Relaxed structures: MgZn2F6

Films of MgZn2F6 with (10-10) faces were cut to different thicknesses. Each has the bulk's composition, and bare surfaces. Indices refer to the conventional cell of the ordered crystal (P-31m). The in-plane lattice was held at the bulk's, and all atoms relaxed.

MgZn2F6 (P-31m), relaxed in HSE06:
{"group": "P-31m", "cell": {"a": 5.129, "c": 4.458}, "sites": [["F", "6k", 0, 0.3272, 0.2561], ["Mg", "1a", 0, 0, 0], ["Zn", "2d", "1/3", "2/3", 0.5]]}

MgZn2F6 (P-31m), relaxed in r2SCAN+D4:
{"group": "P-31m", "cell": {"a": 5.088, "c": 4.418}, "sites": [["F", "6k", 0, 0.3278, 0.2541], ["Mg", "1a", 0, 0, 0], ["Zn", "2d", "1/3", "2/3", 0.5]]}

The (10-10) surface of MgZn2F6 (P-31m), 4.4 Å film, relaxed in HSE06:
9
Lattice="5.1311 0 0 0 4.455 0 0 0 15.9486" pbc="T T F"
F 1.392 0.986 6.449
F 3.739 3.469 6.449
Zn 0 2.228 6.569
Mg 2.566 0 7.974
F 4.042 1.258 7.974
F 1.089 3.197 7.974
Zn 0 2.228 9.38
F 1.392 0.986 9.499
F 3.739 3.469 9.499

The (10-10) surface of MgZn2F6 (P-31m), 4.4 Å film, relaxed in PBEsol:
9
Lattice="5.1071 0 0 0 4.4568 0 0 0 15.9486" pbc="T T F"
F 1.382 0.994 6.447
F 3.725 3.463 6.447
Zn 0 2.228 6.576
Mg 2.554 0 7.974
F 4.022 1.251 7.974
F 1.085 3.206 7.974
Zn 0 2.228 9.372
F 1.382 0.994 9.501
F 3.725 3.463 9.501

The (10-10) surface of MgZn2F6 (P-31m), 4.4 Å film, relaxed in r2SCAN:
9
Lattice="5.0958 0 0 0 4.4324 0 0 0 15.9486" pbc="T T F"
F 1.387 0.978 6.461
F 3.709 3.454 6.461
Zn 0 2.216 6.575
Mg 2.548 0 7.974
F 4.019 1.25 7.974
F 1.077 3.182 7.974
Zn 0 2.216 9.374
F 1.387 0.978 9.488
F 3.709 3.454 9.488

The (10-10) surface of MgZn2F6 (P-31m), 4.4 Å film, relaxed in r2SCAN+D4:
9
Lattice="5.0873 0 0 0 4.419 0 0 0 15.9486" pbc="T T F"
F 1.387 0.972 6.459
F 3.7 3.447 6.459
Zn 0 2.209 6.573
Mg 2.544 0 7.974
F 4.013 1.248 7.974
F 1.075 3.171 7.974
Zn 0 2.209 9.376
F 1.387 0.972 9.49
F 3.7 3.447 9.49

The (10-10) surface of MgZn2F6 (P-31m), 8.8 Å film, relaxed in HSE06:
18
Lattice="5.1311 0 0 0 4.455 0 0 0 20.3714" pbc="T T F"
F 1.453 1.041 6.437
F 3.678 3.414 6.437
Zn 0 2.228 6.634
Mg 2.566 0 7.851
F 4.172 1.162 8.013
F 0.959 3.293 8.013
F 1.705 1.132 9.385
F 3.426 3.323 9.385
Zn 0 2.228 9.518
Zn 2.566 2.228 10.853
F 4.27 1.132 10.986
F 0.861 3.323 10.986
F 1.606 1.162 12.359
F 3.525 3.293 12.359
Mg 0 0 12.521
Zn 2.566 2.228 13.738
F 4.018 1.041 13.935
F 1.113 3.414 13.935

The (10-10) surface of MgZn2F6 (P-31m), 8.8 Å film, relaxed in PBEsol:
18
Lattice="5.1071 0 0 0 4.4568 0 0 0 20.3714" pbc="T T F"
F 1.444 1.053 6.445
F 3.663 3.403 6.445
Zn 0 2.228 6.657
Mg 2.554 0 7.86
F 4.159 1.151 8.033
F 0.948 3.305 8.033
F 1.695 1.127 9.389
F 3.412 3.33 9.389
Zn 0 2.228 9.525
Zn 2.554 2.228 10.846
F 4.249 1.127 10.983
F 0.858 3.33 10.983
F 1.606 1.151 12.338
F 3.501 3.305 12.338
Mg 0 0 12.512
Zn 2.554 2.228 13.714
F 3.998 1.053 13.926
F 1.11 3.403 13.926

The (10-10) surface of MgZn2F6 (P-31m), 8.8 Å film, relaxed in r2SCAN:
18
Lattice="5.0958 0 0 0 4.4324 0 0 0 20.3714" pbc="T T F"
F 1.45 1.042 6.461
F 3.646 3.39 6.461
Zn 0 2.216 6.655
Mg 2.548 0 7.869
F 4.152 1.147 8.034
F 0.944 3.285 8.034
F 1.695 1.118 9.389
F 3.401 3.315 9.389
Zn 0 2.216 9.524
Zn 2.548 2.216 10.848
F 4.243 1.118 10.982
F 0.853 3.315 10.982
F 1.604 1.147 12.337
F 3.491 3.285 12.337
Mg 0 0 12.502
Zn 2.548 2.216 13.716
F 3.998 1.042 13.911
F 1.098 3.39 13.911

The (10-10) surface of MgZn2F6 (P-31m), 8.8 Å film, relaxed in r2SCAN+D4:
18
Lattice="5.0873 0 0 0 4.419 0 0 0 20.3714" pbc="T T F"
F 1.451 1.038 6.462
F 3.637 3.381 6.462
Zn 0 2.209 6.658
Mg 2.544 0 7.872
F 4.147 1.143 8.038
F 0.941 3.276 8.038
F 1.693 1.112 9.39
F 3.394 3.307 9.39
Zn 0 2.209 9.526
Zn 2.544 2.209 10.846
F 4.237 1.112 10.981
F 0.851 3.307 10.981
F 1.603 1.143 12.334
F 3.484 3.276 12.334
Mg 0 0 12.5
Zn 2.544 2.209 13.713
F 3.994 1.038 13.909
F 1.093 3.381 13.909

The (10-10) surface of MgZn2F6 (P-31m), 13.3 Å film, relaxed in HSE06:
27
Lattice="5.1311 0 0 0 4.455 0 0 0 24.7943" pbc="T T F"
F 1.454 1.043 6.429
F 3.677 3.412 6.429
Zn 0 2.228 6.61
Mg 2.566 0 7.858
F 4.173 1.159 7.992
F 0.958 3.296 7.992
F 1.712 1.138 9.394
F 3.419 3.317 9.394
Zn 0 2.228 9.479
Zn 2.566 2.228 10.902
F 4.286 1.135 10.954
F 0.845 3.32 10.954
Mg 0 0 12.397
F 1.677 1.149 12.397
F 3.454 3.306 12.397
F 4.286 1.135 13.84
F 0.845 3.32 13.84
Zn 2.566 2.228 13.893
Zn 0 2.228 15.315
F 1.712 1.138 15.4
F 3.419 3.317 15.4
F 4.173 1.159 16.803
F 0.958 3.296 16.803
Mg 2.566 0 16.936
Zn 0 2.228 18.185
F 1.454 1.043 18.365
F 3.677 3.412 18.365

The (10-10) surface of MgZn2F6 (P-31m), 13.3 Å film, relaxed in PBEsol:
27
Lattice="5.1071 0 0 0 4.4568 0 0 0 24.7943" pbc="T T F"
F 1.446 1.056 6.448
F 3.661 3.401 6.448
Zn 0 2.228 6.641
Mg 2.554 0 7.878
F 4.161 1.147 8.02
F 0.946 3.309 8.02
F 1.703 1.135 9.409
F 3.404 3.322 9.409
Zn 0 2.228 9.493
Zn 2.554 2.228 10.907
F 4.262 1.129 10.956
F 0.845 3.328 10.956
Mg 0 0 12.397
F 1.675 1.147 12.397
F 3.432 3.31 12.397
F 4.262 1.129 13.838
F 0.845 3.328 13.838
Zn 2.554 2.228 13.887
Zn 0 2.228 15.301
F 1.703 1.135 15.385
F 3.404 3.322 15.385
F 4.161 1.147 16.775
F 0.946 3.309 16.775
Mg 2.554 0 16.916
Zn 0 2.228 18.154
F 1.446 1.056 18.347
F 3.661 3.401 18.347

The (10-10) surface of MgZn2F6 (P-31m), 13.3 Å film, relaxed in r2SCAN:
27
Lattice="5.0958 0 0 0 4.4324 0 0 0 24.7943" pbc="T T F"
F 1.452 1.044 6.467
F 3.644 3.388 6.467
Zn 0 2.216 6.644
Mg 2.548 0 7.89
F 4.154 1.144 8.025
F 0.942 3.289 8.025
F 1.702 1.125 9.413
F 3.393 3.308 9.413
Zn 0 2.216 9.497
Zn 2.548 2.216 10.91
F 4.255 1.122 10.961
F 0.841 3.31 10.961
Mg 0 0 12.397
F 1.668 1.138 12.397
F 3.428 3.294 12.397
F 4.255 1.122 13.833
F 0.841 3.31 13.833
Zn 2.548 2.216 13.884
Zn 0 2.216 15.297
F 1.702 1.125 15.382
F 3.393 3.308 15.382
F 4.154 1.144 16.769
F 0.942 3.289 16.769
Mg 2.548 0 16.905
Zn 0 2.216 18.15
F 1.452 1.044 18.327
F 3.644 3.388 18.327

The (10-10) surface of MgZn2F6 (P-31m), 13.3 Å film, relaxed in r2SCAN+D4:
27
Lattice="5.0873 0 0 0 4.419 0 0 0 24.7943" pbc="T T F"
F 1.453 1.041 6.473
F 3.634 3.378 6.473
Zn 0 2.209 6.651
Mg 2.544 0 7.897
F 4.148 1.139 8.033
F 0.939 3.28 8.033
F 1.7 1.118 9.418
F 3.387 3.3 9.418
Zn 0 2.209 9.503
Zn 2.544 2.209 10.913
F 4.247 1.116 10.964
F 0.84 3.303 10.964
Mg 0 0 12.397
F 1.665 1.132 12.397
F 3.422 3.287 12.397
F 4.247 1.116 13.831
F 0.84 3.303 13.831
Zn 2.544 2.209 13.882
Zn 0 2.209 15.291
F 1.7 1.118 15.377
F 3.387 3.3 15.377
F 4.148 1.139 16.761
F 0.939 3.28 16.761
Mg 2.544 0 16.898
Zn 0 2.209 18.143
F 1.453 1.041 18.321
F 3.634 3.378 18.321

The (10-10) surface of MgZn2F6 (P-31m), 17.7 Å film, relaxed in HSE06:
36
Lattice="5.1311 0 0 0 4.455 0 0 0 29.2172" pbc="T T F"
F 1.454 1.043 6.419
F 3.677 3.412 6.419
Zn 0 2.228 6.602
Mg 2.566 0 7.846
F 4.173 1.159 7.984
F 0.958 3.296 7.984
F 1.711 1.138 9.381
F 3.42 3.317 9.381
Zn 0 2.228 9.474
Zn 2.566 2.228 10.883
F 4.286 1.136 10.951
F 0.845 3.319 10.951
Mg 0 0 12.403
F 1.678 1.145 12.379
F 3.453 3.31 12.379
F 4.292 1.141 13.848
F 0.839 3.314 13.848
Zn 2.566 2.228 13.858
F 1.726 1.141 15.369
Zn 0 2.228 15.36
F 3.405 3.314 15.369
Mg 2.566 0 16.814
F 4.243 1.145 16.839
F 0.888 3.31 16.839
F 1.721 1.136 18.267
Zn 0 2.228 18.334
F 3.41 3.319 18.267
Zn 2.566 2.228 19.743
F 4.277 1.138 19.836
F 0.854 3.317 19.836
F 1.607 1.159 21.233
F 3.524 3.296 21.233
Mg 0 0 21.371
Zn 2.566 2.228 22.615
F 4.019 1.043 22.798
F 1.112 3.412 22.798

The (10-10) surface of MgZn2F6 (P-31m), 17.7 Å film, relaxed in PBEsol:
36
Lattice="5.1071 0 0 0 4.4568 0 0 0 29.2172" pbc="T T F"
F 1.446 1.055 6.448
F 3.661 3.401 6.448
Zn 0 2.228 6.644
Mg 2.554 0 7.875
F 4.161 1.148 8.022
F 0.946 3.309 8.022
F 1.702 1.134 9.406
F 3.405 3.323 9.406
Zn 0 2.228 9.498
Zn 2.554 2.228 10.898
F 4.263 1.13 10.963
F 0.845 3.326 10.963
Mg 0 0 12.414
F 1.676 1.141 12.387
F 3.431 3.316 12.387
F 4.269 1.137 13.858
Zn 2.554 2.228 13.86
F 0.839 3.32 13.858
F 1.715 1.137 15.359
Zn 0 2.228 15.358
F 3.392 3.32 15.359
Mg 2.554 0 16.803
F 4.23 1.141 16.831
F 0.877 3.316 16.831
F 1.709 1.13 18.254
Zn 0 2.228 18.319
F 3.398 3.326 18.254
Zn 2.554 2.228 19.719
F 4.256 1.134 19.811
F 0.852 3.323 19.811
F 1.607 1.148 21.195
F 3.5 3.309 21.195
Mg 0 0 21.342
Zn 2.554 2.228 22.573
F 3.999 1.055 22.77
F 1.108 3.401 22.77

The (10-10) surface of MgZn2F6 (P-31m), 17.7 Å film, relaxed in r2SCAN:
36
Lattice="5.0958 0 0 0 4.4324 0 0 0 29.2172" pbc="T T F"
F 1.452 1.044 6.471
F 3.644 3.388 6.471
Zn 0 2.216 6.651
Mg 2.548 0 7.891
F 4.154 1.144 8.031
F 0.942 3.288 8.031
F 1.702 1.124 9.413
F 3.394 3.309 9.413
Zn 0 2.216 9.506
Zn 2.548 2.216 10.905
F 4.255 1.123 10.971
F 0.841 3.309 10.971
Mg 0 0 12.417
F 1.669 1.133 12.391
F 3.427 3.3 12.391
F 4.261 1.129 13.856
Zn 2.548 2.216 13.861
F 0.835 3.304 13.856
F 1.713 1.129 15.361
Zn 0 2.216 15.356
F 3.383 3.304 15.361
Mg 2.548 0 16.801
F 4.217 1.133 16.826
F 0.879 3.3 16.826
F 1.707 1.123 18.246
F 3.388 3.309 18.246
Zn 0 2.216 18.312
Zn 2.548 2.216 19.711
F 4.249 1.124 19.804
F 0.846 3.309 19.804
F 1.606 1.144 21.186
F 3.49 3.288 21.186
Mg 0 0 21.326
Zn 2.548 2.216 22.566
F 4 1.044 22.747
F 1.096 3.388 22.747

The (10-10) surface of MgZn2F6 (P-31m), 17.7 Å film, relaxed in r2SCAN+D4:
36
Lattice="5.0873 0 0 0 4.419 0 0 0 29.2172" pbc="T T F"
F 1.453 1.04 6.482
F 3.635 3.379 6.482
Zn 0 2.209 6.662
Mg 2.544 0 7.903
F 4.148 1.139 8.044
F 0.939 3.28 8.044
F 1.699 1.117 9.423
F 3.388 3.302 9.423
Zn 0 2.209 9.516
Zn 2.544 2.209 10.912
F 4.248 1.117 10.979
F 0.839 3.302 10.979
Mg 0 0 12.421
F 1.666 1.127 12.395
F 3.421 3.292 12.395
F 4.254 1.123 13.858
Zn 2.544 2.209 13.863
F 0.834 3.296 13.858
F 1.71 1.123 15.359
Zn 0 2.209 15.355
F 3.377 3.296 15.359
Mg 2.544 0 16.796
F 4.21 1.127 16.822
F 0.877 3.292 16.822
F 1.704 1.117 18.238
F 3.383 3.302 18.238
Zn 0 2.209 18.305
Zn 2.544 2.209 19.701
F 4.243 1.117 19.794
F 0.844 3.302 19.794
F 1.604 1.139 21.173
F 3.483 3.28 21.173
Mg 0 0 21.314
Zn 2.544 2.209 22.555
F 3.996 1.04 22.736
F 1.091 3.379 22.736
